Relaxed point defects in OsPSb (P21/c)

Each is one defect in a periodic cell, named by the atoms that it adds and removes. Nearby atoms may have rearranged, and its site needn't be the most stable one. Unless it was free, the lattice is the bulk crystal's, which may come from another functional.

Os in place of one Sb atom (Os25P24Sb23, charge -1), loosely relaxed in r2SCAN+rVV10:
72
Lattice="-9.6884 0 5.3633 0.3692 6.3025 -10.7443 0.3692 -6.3025 -10.7443" pbc="T T T"
Sb 0.568 0.781 -17.833
Os -3.232 0.075 -17.442
P -1.128 -0.909 -16.914
P -4.09 0.901 -15.32
Sb -1.118 2.343 -15.151
Os -8.338 -0.086 -14.808
Os -1.995 -0.089 -14.803
Sb -5.792 -0.795 -14.411
P -2.817 -2.262 -14.244
P -5.775 2.251 -12.614
Sb -2.758 0.8 -12.459
Os -3.657 -3.075 -12.118
Os -6.581 0.077 -12.082
Os -0.255 0.097 -12.063
Os -3.666 3.234 -12.129
Sb -7.466 -2.355 -11.717
Sb -1.112 -2.335 -11.697
Sb -1.129 3.952 -11.714
P -4.471 -0.901 -11.562
P -1.126 -5.407 -9.949
P -7.451 0.896 -9.946
P -1.097 0.894 -9.938
Sb -4.474 -3.951 -9.794
Sb -4.467 2.353 -9.797
Os -8.272 -3.223 -9.384
Os -1.943 -3.234 -9.375
Os -5.343 -0.079 -9.446
Os -8.271 3.072 -9.391
Os -1.942 3.081 -9.384
Sb -9.12 -0.798 -8.978
Sb -2.797 -0.792 -9.035
Sb -2.835 5.499 -9.048
P -6.167 -2.246 -8.873
P -6.169 4.055 -8.884
P 0.162 4.055 -8.868
P 0.162 -2.26 -8.84
P -2.778 -4.071 -7.25
P -9.114 -4.048 -7.263
P -9.114 2.241 -7.257
P -2.786 2.243 -7.26
Sb -6.141 -5.508 -7.116
Sb -6.108 0.816 -7.112
Sb 0.18 0.796 -7.057
Os -6.991 -3.078 -6.728
Os -0.677 -3.095 -6.739
Os -3.582 0.076 -6.727
Os -7.017 3.227 -6.745
Os -0.687 3.237 -6.735
Sb -4.467 -2.348 -6.352
Sb -4.48 3.94 -6.332
P -1.498 -0.907 -6.176
P -7.838 5.4 -6.193
P -7.625 -0.873 -5.975
P -4.585 0.756 -4.535
Sb -7.854 -3.947 -4.421
Sb -7.832 2.345 -4.401
Sb -1.497 2.342 -4.416
Os -2.36 -0.092 -4.051
Os -5.344 -3.111 -3.989
Os -8.698 -0.078 -3.952
Os -5.308 3.061 -4.005
Os -6.15 -0.779 -3.914
P -3.185 -2.232 -3.492
P -6.137 2.232 -1.895
Sb -3.162 0.802 -1.75
Os -6.944 0.061 -1.382
Os -0.615 0.084 -1.328
Sb -7.834 -2.345 -0.995
P -4.877 -0.896 -0.896
P -7.826 0.9 0.742
Os -5.732 -0.079 1.29
Sb -9.52 -0.795 1.693

Os in place of one Sb atom (Os25P24Sb23, charge -3), relaxed in r2SCAN+rVV10:
72
Lattice="-9.6884 0 5.3633 0.3692 6.3025 -10.7443 0.3692 -6.3025 -10.7443" pbc="T T T"
Sb 0.565 0.803 -17.875
Os -3.264 0.114 -17.431
P -1.136 -0.893 -16.94
P -4.089 0.949 -15.284
Sb -1.115 2.358 -15.157
Os -8.307 -0.077 -14.839
Os -1.995 -0.07 -14.816
Sb -5.787 -0.767 -14.42
P -2.811 -2.251 -14.258
P -5.787 2.246 -12.561
Sb -2.753 0.794 -12.449
Os -3.66 -3.064 -12.143
Os -6.625 0.085 -12.125
Os -0.254 0.075 -12.056
Os -3.612 3.237 -12.078
Sb -7.471 -2.357 -11.762
Sb -1.141 -2.343 -11.685
Sb -1.104 3.954 -11.67
P -4.478 -0.901 -11.611
P -7.499 0.882 -9.967
P -1.117 -5.395 -9.936
P -1.132 0.846 -9.897
Sb -4.477 -3.96 -9.823
Sb -4.47 2.308 -9.798
Os -5.42 -0.117 -9.616
Os -8.318 -3.239 -9.484
Os -8.276 3.062 -9.38
Os -1.975 -3.228 -9.346
Os -1.953 3.052 -9.346
P -6.183 -2.262 -8.985
Sb -9.16 -0.813 -9.023
Sb -2.831 5.495 -9.028
P 0.18 -2.3 -8.888
Sb -2.923 -0.791 -8.909
P -6.154 4.031 -8.895
P 0.178 4.057 -8.879
P -9.164 -4.046 -7.297
Sb -6.165 -5.477 -7.163
P -2.805 -4.024 -7.222
Sb -6.032 0.779 -7.178
P -9.109 2.235 -7.246
P -2.794 2.228 -7.206
Sb 0.198 0.784 -7.12
Os -7.091 -3.061 -6.976
Os -0.676 -3.082 -6.751
Os -6.996 3.221 -6.756
Os -0.683 3.241 -6.764
Os -3.541 0.097 -6.454
Sb -4.61 -2.356 -6.254
Sb -4.489 3.961 -6.332
P -7.718 -0.911 -6.17
P -1.467 -0.912 -6.158
P -7.821 5.397 -6.21
Sb -7.723 -3.903 -4.508
P -4.542 0.845 -4.476
Sb -7.81 2.325 -4.433
Sb -1.493 2.344 -4.424
Os -6.132 -0.794 -4.14
Os -8.659 -0.113 -4.025
Os -2.289 -0.087 -3.985
Os -5.305 3.092 -4.002
Os -5.274 -3.035 -3.737
P -3.113 -2.209 -3.424
P -6.135 2.227 -1.916
Sb -3.145 0.804 -1.726
Os -6.93 0.045 -1.402
Os -0.608 0.086 -1.306
Sb -7.842 -2.34 -0.993
P -4.853 -0.9 -0.874
P -7.818 0.888 0.698
Os -5.709 -0.093 1.27
Sb -9.491 -0.791 1.712

Os in place of one Sb atom (Os25P24Sb23, charge +2, atomic moments summing to 1 μB), loosely relaxed in r2SCAN+rVV10:
72
Lattice="-9.6884 0 5.3633 0.3692 6.3025 -10.7443 0.3692 -6.3025 -10.7443" pbc="T T T"
Sb 0.56 0.782 -17.843
Os -3.236 0.085 -17.457
P -1.135 -0.914 -16.928
P -4.09 0.912 -15.339
Sb -1.128 2.351 -15.163
Os -8.332 -0.094 -14.814
Os -2.002 -0.077 -14.809
Sb -5.79 -0.778 -14.417
P -2.814 -2.245 -14.252
P -5.783 2.25 -12.616
Sb -2.771 0.794 -12.466
Os -3.667 -3.066 -12.124
Os -6.582 0.076 -12.079
Os -3.666 3.237 -12.14
Os -0.233 0.084 -12.044
Sb -7.458 -2.369 -11.732
Sb -1.128 -2.348 -11.709
Sb -1.123 3.954 -11.708
P -4.484 -0.905 -11.555
P -1.122 -5.407 -9.955
P -7.455 0.903 -9.956
P -1.093 0.895 -9.922
Sb -4.483 -3.947 -9.801
Sb -4.465 2.349 -9.792
Os -8.263 -3.227 -9.401
Os -1.947 -3.23 -9.38
Os -5.358 -0.078 -9.421
Os -8.272 3.072 -9.4
Os -1.93 3.067 -9.381
Sb -9.144 -0.793 -9.024
Sb -2.812 -0.799 -9.019
Sb -2.823 5.499 -9.046
P 0.16 -2.273 -8.858
P -6.173 -2.246 -8.877
P -6.171 4.049 -8.897
P 0.17 4.049 -8.87
P -9.124 -4.053 -7.273
P -2.781 -4.067 -7.261
P -9.125 2.249 -7.264
P -2.79 2.246 -7.257
Sb -6.145 -5.51 -7.119
Sb -6.128 0.816 -7.096
Sb 0.189 0.787 -7.069
Os -7.025 3.23 -6.753
Os -7.017 -3.072 -6.735
Os -0.688 -3.082 -6.746
Os -3.599 0.076 -6.686
Os -0.679 3.225 -6.746
Sb -4.483 3.952 -6.358
Sb -4.485 -2.357 -6.347
P -1.508 -0.918 -6.168
P -7.837 5.394 -6.198
P -7.8 -0.926 -6.124
P -4.501 0.851 -4.543
Sb -7.853 -3.964 -4.426
Sb -7.824 2.352 -4.426
Sb -1.489 2.358 -4.413
Os -2.358 -0.077 -4.054
Os -8.623 -0.127 -4.023
Os -5.289 3.084 -4.025
Os -5.367 -3.047 -3.939
Os -6.118 -0.718 -3.865
P -3.174 -2.218 -3.48
P -6.112 2.247 -1.935
Sb -3.143 0.813 -1.734
Os -6.874 -0.008 -1.576
Os -0.609 0.084 -1.336
Sb -7.851 -2.37 -0.999
P -4.832 -0.904 -0.845
P -7.827 0.903 0.753
Os -5.752 -0.074 1.255
Sb -9.522 -0.801 1.692

Os in place of one Sb atom (Os25P24Sb23, charge -2, atomic moments summing to 0.9 μB), relaxed in r2SCAN+rVV10:
72
Lattice="-9.6884 0 5.3633 0.3692 6.3025 -10.7443 0.3692 -6.3025 -10.7443" pbc="T T T"
Sb 0.57 0.802 -17.868
Os -3.255 0.105 -17.433
P -1.134 -0.894 -16.935
P -4.087 0.936 -15.282
Sb -1.115 2.351 -15.163
Os -8.301 -0.071 -14.83
Os -1.993 -0.077 -14.809
Sb -5.784 -0.777 -14.409
P -2.817 -2.256 -14.256
P -5.773 2.253 -12.543
Sb -2.754 0.796 -12.449
Os -3.667 -3.073 -12.135
Os -6.593 0.081 -12.074
Os -0.249 0.08 -12.069
Os -3.612 3.238 -12.065
Sb -7.463 -2.361 -11.748
Sb -1.132 -2.351 -11.712
Sb -1.104 3.957 -11.692
P -4.478 -0.904 -11.568
P -1.108 -5.4 -9.949
P -7.461 0.889 -9.947
P -1.107 0.886 -9.931
Sb -4.473 -3.956 -9.809
Sb -4.457 2.342 -9.773
Os -8.312 -3.235 -9.473
Os -5.344 -0.09 -9.453
Os -1.949 -3.235 -9.377
Os -8.272 3.067 -9.384
Os -1.93 3.072 -9.366
Sb -9.145 -0.813 -9.018
Sb -2.815 -0.81 -9.008
Sb -2.823 5.505 -9.033
P -6.171 -2.262 -8.933
P 0.195 -2.303 -8.887
P -6.159 4.047 -8.886
P 0.184 4.068 -8.874
P -9.168 -4.054 -7.312
P -9.121 2.238 -7.261
P -2.797 2.238 -7.257
Sb -6.163 -5.479 -7.154
P -2.815 -4.023 -7.224
Sb -6.123 0.803 -7.114
Sb 0.192 0.787 -7.111
Os -7.103 -3.071 -6.952
Os -0.678 -3.083 -6.754
Os -7.017 3.228 -6.75
Os -0.689 3.241 -6.766
Os -3.613 0.07 -6.69
Sb -4.614 -2.364 -6.261
Sb -4.489 3.957 -6.339
P -1.506 -0.905 -6.189
P -7.833 5.407 -6.21
P -7.726 -0.932 -6.102
Sb -7.718 -3.911 -4.496
P -4.551 0.785 -4.524
Sb -7.827 2.334 -4.422
Sb -1.502 2.35 -4.439
Os -2.332 -0.08 -4.053
Os -6.134 -0.792 -3.984
Os -8.69 -0.106 -4.032
Os -5.308 3.07 -4.014
Os -5.272 -3.034 -3.735
P -3.115 -2.212 -3.442
P -6.136 2.219 -1.915
Sb -3.159 0.799 -1.749
Os -6.933 0.043 -1.39
Os -0.621 0.085 -1.335
Sb -7.841 -2.343 -0.993
P -4.858 -0.903 -0.871
P -7.821 0.894 0.703
Os -5.712 -0.087 1.275
Sb -9.505 -0.789 1.688

Os in place of one Sb atom (Os25P24Sb23, charge -4, atomic moments summing to 2.7 μB), loosely relaxed in r2SCAN+rVV10:
72
Lattice="-9.6884 0 5.3633 0.3692 6.3025 -10.7443 0.3692 -6.3025 -10.7443" pbc="T T T"
Sb 0.562 0.809 -17.884
Os -3.245 0.089 -17.437
P -1.123 -0.911 -16.957
P -4.106 0.92 -15.318
Sb -1.13 2.361 -15.19
Os -8.317 -0.082 -14.842
Os -2.003 -0.082 -14.845
Sb -5.799 -0.798 -14.43
P -2.817 -2.276 -14.279
P -5.793 2.263 -12.586
Sb -2.783 0.799 -12.494
Os -6.633 0.088 -12.156
Os -3.643 -3.066 -12.148
Os -0.28 0.081 -12.126
Os -3.617 3.231 -12.101
Sb -7.474 -2.346 -11.734
Sb -1.144 -2.336 -11.703
Sb -1.108 3.94 -11.68
P -4.482 -0.899 -11.637
P -7.51 0.898 -9.989
P -1.123 -5.393 -9.94
P -1.177 0.84 -9.921
Sb -4.47 -3.955 -9.807
Sb -4.478 2.307 -9.814
Os -5.445 -0.109 -9.662
Os -8.304 -3.242 -9.423
Os -1.985 -3.22 -9.363
Os -8.293 3.071 -9.381
Os -1.959 3.042 -9.348
Sb -9.167 -0.809 -9.058
P -6.173 -2.239 -8.968
Sb -2.807 5.486 -9.016
P 0.15 -2.266 -8.944
Sb -2.96 -0.781 -8.923
P -6.148 4.036 -8.886
P 0.182 4.037 -8.896
P -9.139 -4.041 -7.276
P -9.111 2.232 -7.276
P -2.811 -4.015 -7.22
Sb -6.001 0.762 -7.213
P -2.769 2.216 -7.192
Sb -6.142 -5.48 -7.125
Os -7.031 -3.041 -6.891
Os -0.652 -3.059 -6.775
Os -6.978 3.211 -6.783
Os -0.647 3.223 -6.778
Os -3.516 0.094 -6.47
P -7.767 -0.871 -6.267
Sb -4.477 3.939 -6.318
Sb -4.544 -2.303 -6.25
P -1.418 -0.87 -6.186
P -7.811 5.387 -6.208
Sb -7.793 -3.913 -4.492
P -4.571 0.76 -4.455
Sb -7.834 2.303 -4.48
Sb -1.478 2.324 -4.444
Os -8.746 -0.131 -4.244
Os -2.305 -0.096 -3.981
Os -5.339 3.04 -3.984
Os -5.362 -3.039 -3.821
Os -6.213 -0.661 -3.605
P -3.163 -2.216 -3.452
P -6.128 2.252 -1.856
Sb -9.364 0.765 -1.833
Sb -3.124 0.806 -1.714
Os -0.597 0.083 -1.304
Os -6.844 0.072 -1.234
Sb -7.827 -2.334 -0.971
P -4.788 -0.908 -0.81
P -7.809 0.895 0.796
Os -5.675 -0.094 1.336
Sb -9.5 -0.795 1.715

Os in place of one P atom (Os25P23Sb24, charge +1), loosely relaxed in r2SCAN+rVV10:
72
Lattice="-9.6884 0 5.3633 0.3692 6.3025 -10.7443 0.3692 -6.3025 -10.7443" pbc="T T T"
Sb 0.587 0.775 -17.841
Os -3.234 0.076 -17.439
P -1.135 -0.903 -16.916
P -4.101 0.891 -15.319
Sb -1.114 2.333 -15.117
Os -8.328 -0.091 -14.813
Os -1.999 -0.086 -14.797
Sb -5.792 -0.801 -14.4
P -2.819 -2.246 -14.227
P -5.767 2.232 -12.641
Sb -2.793 0.79 -12.46
Os -3.665 -3.063 -12.09
Os -6.578 0.08 -12.067
Os -0.258 0.08 -12.08
Os -3.677 3.221 -12.105
Sb -1.125 -2.358 -11.725
Sb -7.463 -2.342 -11.718
Sb -1.133 3.951 -11.721
P -4.475 -0.9 -11.533
P -1.096 -5.413 -9.96
P -7.435 0.893 -9.947
P -1.095 0.902 -9.943
Sb -4.462 -3.944 -9.768
Sb -4.465 2.344 -9.775
Os -8.267 -3.234 -9.4
Os -1.907 -3.248 -9.383
Os -5.325 -0.089 -9.42
Os -8.259 3.061 -9.412
Os -1.927 3.063 -9.38
Sb -9.142 -0.802 -9.036
Sb -2.752 -0.805 -8.973
Sb -2.802 5.501 -9.028
P 0.193 -2.263 -8.913
P -6.163 -2.249 -8.866
P 0.175 4.047 -8.874
P -6.16 4.057 -8.867
P -9.12 -4.066 -7.284
P -2.809 -4.084 -7.278
P -9.132 2.247 -7.27
P -2.803 2.275 -7.253
Sb -6.148 -5.507 -7.109
Sb -6.151 0.813 -7.096
Os -7.024 -3.074 -6.756
Os -7.032 3.242 -6.764
Os -0.728 -3.012 -6.736
Os -3.636 0.105 -6.679
Os -0.683 3.252 -6.738
Sb -4.488 -2.349 -6.331
Sb -4.497 3.958 -6.333
P -7.836 -0.907 -6.196
P -7.845 5.403 -6.2
Os -1.373 -0.844 -6.134
P -4.52 0.9 -4.54
Sb -7.81 -3.975 -4.43
Sb -7.815 2.351 -4.434
Sb -1.503 2.359 -4.404
Os -8.684 -0.087 -4.118
Os -5.286 -3.244 -4.012
Os -2.453 -0.079 -4
Os -5.297 3.08 -3.997
Sb -6.175 -0.807 -3.652
P -3.223 -2.256 -3.47
P -6.126 2.256 -1.872
Sb -9.43 0.821 -1.761
Sb -3.17 0.818 -1.681
Os -0.614 0.07 -1.362
Os -6.905 0.091 -1.306
Sb -7.802 -2.347 -0.976
P -4.835 -0.909 -0.794
P -7.78 0.916 0.787
Os -5.693 -0.08 1.322
Sb -9.517 -0.78 1.572

Os in place of one P atom (Os25P23Sb24, charge +3), loosely relaxed in r2SCAN+rVV10:
72
Lattice="-9.6884 0 5.3633 0.3692 6.3025 -10.7443 0.3692 -6.3025 -10.7443" pbc="T T T"
Sb 0.59 0.776 -17.84
Os -3.236 0.079 -17.432
P -1.132 -0.89 -16.91
P -4.101 0.886 -15.308
Sb -1.114 2.33 -15.118
Os -8.325 -0.083 -14.816
Os -2.002 -0.09 -14.789
Sb -5.79 -0.803 -14.389
P -2.825 -2.247 -14.217
P -5.758 2.229 -12.634
Sb -2.786 0.783 -12.446
Os -3.659 -3.07 -12.102
Os -6.572 0.083 -12.053
Os -0.243 0.082 -12.069
Os -3.668 3.225 -12.101
Sb -1.12 -2.356 -11.717
Sb -7.45 -2.339 -11.707
Sb -1.12 3.948 -11.707
P -4.478 -0.905 -11.525
P -1.092 -5.408 -9.96
P -7.431 0.897 -9.942
P -1.093 0.908 -9.938
Sb -4.464 -3.941 -9.769
Sb -4.457 2.339 -9.77
Os -1.908 -3.25 -9.38
Os -8.272 -3.235 -9.391
Os -5.33 -0.094 -9.404
Os -8.257 3.057 -9.404
Os -1.92 3.064 -9.367
Sb -9.138 -0.8 -9.026
Sb -2.769 -0.809 -8.992
Sb -2.805 5.507 -9.025
P 0.19 -2.264 -8.897
P -6.167 -2.247 -8.854
P -6.157 4.04 -8.857
P 0.183 4.058 -8.868
P -9.116 -4.06 -7.268
P -2.805 -4.085 -7.272
P -9.124 2.244 -7.266
P -2.786 2.289 -7.251
Sb -6.146 -5.503 -7.098
Sb -6.132 0.803 -7.082
Os -7.022 3.244 -6.755
Os -7.016 -3.063 -6.742
Os -0.729 -3.035 -6.729
Os -0.67 3.277 -6.732
Os -3.546 0.083 -6.637
Sb -4.484 -2.363 -6.32
Sb -4.49 3.959 -6.325
P -7.84 -0.907 -6.175
P -7.843 5.394 -6.181
Os -1.32 -0.834 -6.148
P -4.524 0.901 -4.54
Sb -7.809 -3.968 -4.418
Sb -7.814 2.356 -4.428
Sb -1.494 2.374 -4.4
Os -8.683 -0.079 -4.085
Os -2.429 -0.106 -4.051
Os -5.282 -3.25 -4.001
Os -5.294 3.071 -3.995
Sb -6.171 -0.817 -3.649
P -3.235 -2.255 -3.445
P -6.122 2.255 -1.875
Sb -9.392 0.88 -1.761
Sb -3.163 0.804 -1.693
Os -0.607 0.069 -1.358
Os -6.9 0.092 -1.318
Sb -7.806 -2.352 -0.977
P -4.841 -0.915 -0.777
P -7.775 0.935 0.791
Os -5.724 -0.088 1.32
Sb -9.503 -0.787 1.631

Os in place of one P atom (Os25P23Sb24, charge -1), loosely relaxed in r2SCAN+rVV10:
72
Lattice="-9.6884 0 5.3633 0.3692 6.3025 -10.7443 0.3692 -6.3025 -10.7443" pbc="T T T"
Sb 0.593 0.76 -17.839
Os -3.221 0.077 -17.425
P -1.125 -0.902 -16.904
P -4.098 0.896 -15.308
Sb -1.124 2.353 -15.126
Os -8.308 -0.096 -14.802
Os -1.998 -0.079 -14.787
Sb -5.788 -0.798 -14.392
P -2.82 -2.24 -14.228
P -5.76 2.239 -12.625
Sb -2.784 0.795 -12.451
Os -3.65 -3.061 -12.095
Os -6.574 0.078 -12.057
Os -0.259 0.084 -12.068
Os -3.656 3.227 -12.106
Sb -7.451 -2.347 -11.695
Sb -1.124 -2.35 -11.708
Sb -1.126 3.964 -11.703
P -4.461 -0.903 -11.525
P -1.098 -5.415 -9.953
P -7.44 0.892 -9.937
P -1.103 0.897 -9.926
Sb -4.45 -3.955 -9.775
Sb -4.461 2.343 -9.776
Os -8.28 -3.246 -9.378
Os -1.912 -3.248 -9.375
Os -5.332 -0.094 -9.429
Os -8.269 3.059 -9.396
Os -1.928 3.067 -9.365
Sb -9.145 -0.808 -9.02
Sb -2.796 5.501 -9.014
P -6.156 -2.261 -8.859
P 0.193 -2.252 -8.901
Sb -2.749 -0.802 -8.925
P -6.161 4.058 -8.869
P 0.184 4.051 -8.864
P -2.797 -4.078 -7.265
P -9.127 2.252 -7.261
P -9.117 -4.064 -7.25
P -2.792 2.257 -7.239
Sb -6.135 -5.51 -7.099
Sb -6.132 0.811 -7.102
Os -0.679 -3.086 -6.761
Os -7.015 3.238 -6.758
Os -7.01 -3.072 -6.749
Os -3.634 0.106 -6.662
Os -0.661 3.26 -6.733
Sb -4.468 -2.343 -6.316
Sb -4.486 3.956 -6.327
P -7.82 -0.898 -6.194
P -7.824 5.399 -6.2
Os -1.24 -0.865 -6.113
P -4.572 0.905 -4.553
Sb -7.809 -3.969 -4.421
Sb -7.816 2.349 -4.436
Sb -1.517 2.353 -4.413
Os -8.687 -0.087 -4.127
Os -2.558 -0.057 -4.079
Os -5.292 -3.246 -4.001
Os -5.307 3.086 -3.993
Sb 0.114 -0.771 -3.795
Sb -6.189 -0.808 -3.634
P -3.224 -2.247 -3.495
P -6.111 2.253 -1.862
Sb -9.419 0.843 -1.759
Sb -3.115 0.808 -1.722
Os -6.884 0.094 -1.282
Os -0.589 0.082 -1.277
Sb -7.805 -2.34 -0.964
P -4.802 -0.889 -0.801
P -7.785 0.898 0.81
Os -5.68 -0.082 1.334

Os in place of one P atom (Os25P23Sb24, charge -3), loosely relaxed in r2SCAN+rVV10:
72
Lattice="-9.6884 0 5.3633 0.3692 6.3025 -10.7443 0.3692 -6.3025 -10.7443" pbc="T T T"
Sb 0.561 0.824 -17.87
Os -3.237 0.076 -17.436
P -1.123 -0.886 -16.931
P -4.085 0.905 -15.307
Sb -0.983 2.397 -15.232
Os -8.312 -0.088 -14.81
Os -1.972 -0.063 -14.825
Sb -5.791 -0.79 -14.372
P -2.809 -2.226 -14.239
P -5.817 2.289 -12.601
Sb -2.785 0.806 -12.49
Os -3.664 -3.06 -12.121
Os -0.275 0.091 -12.069
Os -3.671 3.222 -12.112
Os -6.611 0.107 -12.043
Sb -7.463 -2.332 -11.697
Sb -1.139 -2.342 -11.747
Sb -1.136 3.953 -11.706
P -4.468 -0.893 -11.543
P -1.116 -5.422 -9.992
P -7.423 0.917 -9.88
P -1.103 0.885 -9.927
Sb -4.48 -3.962 -9.805
Sb -4.445 2.333 -9.774
Os -1.97 -3.262 -9.478
Os -8.288 -3.246 -9.386
Os -5.321 -0.102 -9.438
Os -1.924 3.058 -9.358
Os -8.156 3.027 -9.183
P 0.181 -2.261 -8.989
Sb -9.141 -0.798 -9.022
Sb -2.803 5.496 -9.023
P -6.16 -2.264 -8.874
Sb -2.741 -0.823 -8.911
P 0.187 4.054 -8.866
P -6.103 4.043 -8.833
P -9.132 -4.069 -7.268
P -2.873 -4.084 -7.328
P -2.79 2.244 -7.234
P -9.122 2.254 -7.212
Sb -6.146 -5.516 -7.109
Sb -6.121 0.817 -7.105
Os -0.832 -3.007 -7.003
Os -7.025 -3.076 -6.775
Os -3.664 0.098 -6.652
Os -6.962 3.246 -6.675
Os -0.663 3.267 -6.741
Sb -4.492 -2.343 -6.32
Sb -4.469 3.952 -6.315
P -7.82 -0.893 -6.219
P -7.822 5.393 -6.185
Os -1.237 -0.856 -6.143
P -4.557 0.889 -4.539
Sb -7.803 -3.972 -4.439
Sb -7.812 2.342 -4.421
Sb -1.513 2.343 -4.42
Os -8.681 -0.096 -4.158
Os -2.536 -0.066 -4.06
Os -5.29 -3.247 -3.999
Os -5.302 3.084 -3.977
Sb 0.123 -0.823 -3.798
Sb -6.198 -0.819 -3.614
P -3.184 -2.285 -3.523
P -6.133 2.243 -1.87
Sb -9.417 0.847 -1.786
Sb -3.136 0.799 -1.725
Os -6.917 0.082 -1.27
Os -0.6 0.068 -1.295
Sb -7.984 -2.36 -0.874
P -4.834 -0.904 -0.81
P -7.802 0.887 0.813
Os -5.682 -0.091 1.328

Os in place of one P atom (Os25P23Sb24, charge +2, atomic moments summing to 0.9 μB), loosely relaxed in r2SCAN+rVV10:
72
Lattice="-9.6884 0 5.3633 0.3692 6.3025 -10.7443 0.3692 -6.3025 -10.7443" pbc="T T T"
Sb 0.592 0.776 -17.836
Os -3.234 0.079 -17.435
P -1.132 -0.895 -16.91
P -4.098 0.891 -15.311
Sb -1.112 2.332 -15.114
Os -8.322 -0.087 -14.812
Os -1.998 -0.085 -14.789
Sb -5.786 -0.801 -14.391
P -2.82 -2.244 -14.22
P -5.758 2.231 -12.632
Sb -2.789 0.788 -12.451
Os -3.661 -3.069 -12.095
Os -6.571 0.082 -12.058
Os -0.25 0.079 -12.069
Os -3.668 3.224 -12.097
Sb -1.121 -2.358 -11.72
Sb -7.451 -2.341 -11.707
Sb -1.122 3.948 -11.71
P -4.473 -0.903 -11.525
P -1.09 -5.411 -9.956
P -7.429 0.893 -9.94
P -1.094 0.906 -9.938
Sb -4.464 -3.942 -9.766
Sb -4.457 2.342 -9.767
Os -1.906 -3.251 -9.381
Os -8.266 -3.236 -9.39
Os -5.322 -0.091 -9.406
Os -8.254 3.057 -9.406
Os -1.918 3.067 -9.368
Sb -9.137 -0.802 -9.027
Sb -2.758 -0.808 -8.98
Sb -2.803 5.506 -9.025
P 0.192 -2.264 -8.903
P -6.161 -2.248 -8.854
P -6.156 4.049 -8.86
P 0.184 4.054 -8.866
P -9.115 -4.064 -7.271
P -2.806 -4.084 -7.273
P -9.126 2.243 -7.266
P -2.79 2.285 -7.247
Sb -6.145 -5.503 -7.101
Sb -6.138 0.805 -7.082
Os -7.024 3.239 -6.758
Os -7.018 -3.069 -6.743
Os -0.728 -3.024 -6.732
Os -3.583 0.095 -6.656
Os -0.672 3.266 -6.729
Sb -4.484 -2.357 -6.321
Sb -4.492 3.96 -6.327
P -7.837 -0.908 -6.181
P -7.839 5.397 -6.187
Os -1.347 -0.845 -6.131
P -4.517 0.904 -4.534
Sb -7.805 -3.97 -4.418
Sb -7.812 2.353 -4.428
Sb -1.496 2.371 -4.396
Os -8.682 -0.082 -4.096
Os -5.279 -3.244 -4.001
Os -2.433 -0.086 -4.021
Os -5.293 3.077 -3.994
Sb -6.17 -0.81 -3.65
P -3.22 -2.255 -3.456
P -6.123 2.254 -1.872
Sb -9.413 0.851 -1.758
Sb -3.166 0.81 -1.681
Os -0.607 0.068 -1.356
Os -6.907 0.09 -1.315
Sb -7.802 -2.351 -0.975
P -4.84 -0.912 -0.785
P -7.776 0.924 0.79
Os -5.707 -0.083 1.323
Sb -9.507 -0.787 1.61

Os in place of one P atom (Os25P23Sb24, charge -2, atomic moments summing to 0.9 μB), loosely relaxed in r2SCAN+rVV10:
72
Lattice="-9.6884 0 5.3633 0.3692 6.3025 -10.7443 0.3692 -6.3025 -10.7443" pbc="T T T"
Sb 0.561 0.827 -17.868
Os -3.238 0.08 -17.44
P -1.124 -0.884 -16.933
P -4.083 0.905 -15.31
Sb -0.978 2.391 -15.227
Os -8.318 -0.089 -14.813
Os -1.968 -0.062 -14.827
Sb -5.789 -0.79 -14.374
P -2.806 -2.225 -14.238
P -5.817 2.283 -12.603
Sb -2.786 0.802 -12.49
Os -3.67 -3.06 -12.119
Os -0.271 0.089 -12.068
Os -3.675 3.217 -12.104
Os -6.611 0.105 -12.044
Sb -1.138 -2.345 -11.755
Sb -7.465 -2.334 -11.703
Sb -1.133 3.945 -11.711
P -4.474 -0.894 -11.546
P -1.111 -5.422 -9.993
P -7.419 0.913 -9.883
P -1.095 0.89 -9.931
Sb -4.483 -3.954 -9.801
Sb -4.448 2.335 -9.769
Os -1.964 -3.263 -9.482
Os -8.28 -3.243 -9.392
Os -5.315 -0.101 -9.431
Os -1.922 3.058 -9.363
Os -8.154 3.029 -9.187
P 0.184 -2.27 -8.99
Sb -9.138 -0.797 -9.025
Sb -2.804 5.497 -9.027
P -6.161 -2.26 -8.871
Sb -2.742 -0.823 -8.938
P 0.185 4.05 -8.865
P -6.101 4.047 -8.829
P -9.129 -4.072 -7.278
P -2.874 -4.082 -7.333
P -9.12 2.251 -7.215
P -2.793 2.262 -7.239
Sb -6.148 -5.514 -7.109
Sb -6.13 0.814 -7.098
Os -0.842 -2.987 -6.997
Os -7.027 -3.076 -6.77
Os -3.659 0.104 -6.661
Os -6.968 3.247 -6.678
Os -0.672 3.263 -6.736
Sb -4.499 -2.343 -6.322
Sb -4.473 3.96 -6.315
P -7.828 -0.898 -6.212
Os -1.319 -0.85 -6.159
P -7.827 5.395 -6.181
P -4.522 0.888 -4.53
Sb -7.802 -3.977 -4.437
Sb -7.809 2.343 -4.418
Sb -1.506 2.348 -4.409
Os -8.676 -0.095 -4.143
Os -5.289 -3.245 -4.001
Os -2.481 -0.072 -4.007
Os -5.294 3.082 -3.979
Sb -6.185 -0.817 -3.622
P -3.182 -2.291 -3.506
P -6.137 2.243 -1.875
Sb -9.423 0.836 -1.776
Sb -3.16 0.803 -1.696
Os -6.926 0.078 -1.282
Os -0.609 0.063 -1.329
Sb -7.976 -2.365 -0.881
P -4.848 -0.916 -0.803
P -7.794 0.895 0.804
Os -5.685 -0.087 1.326
Sb -9.537 -0.823 1.571
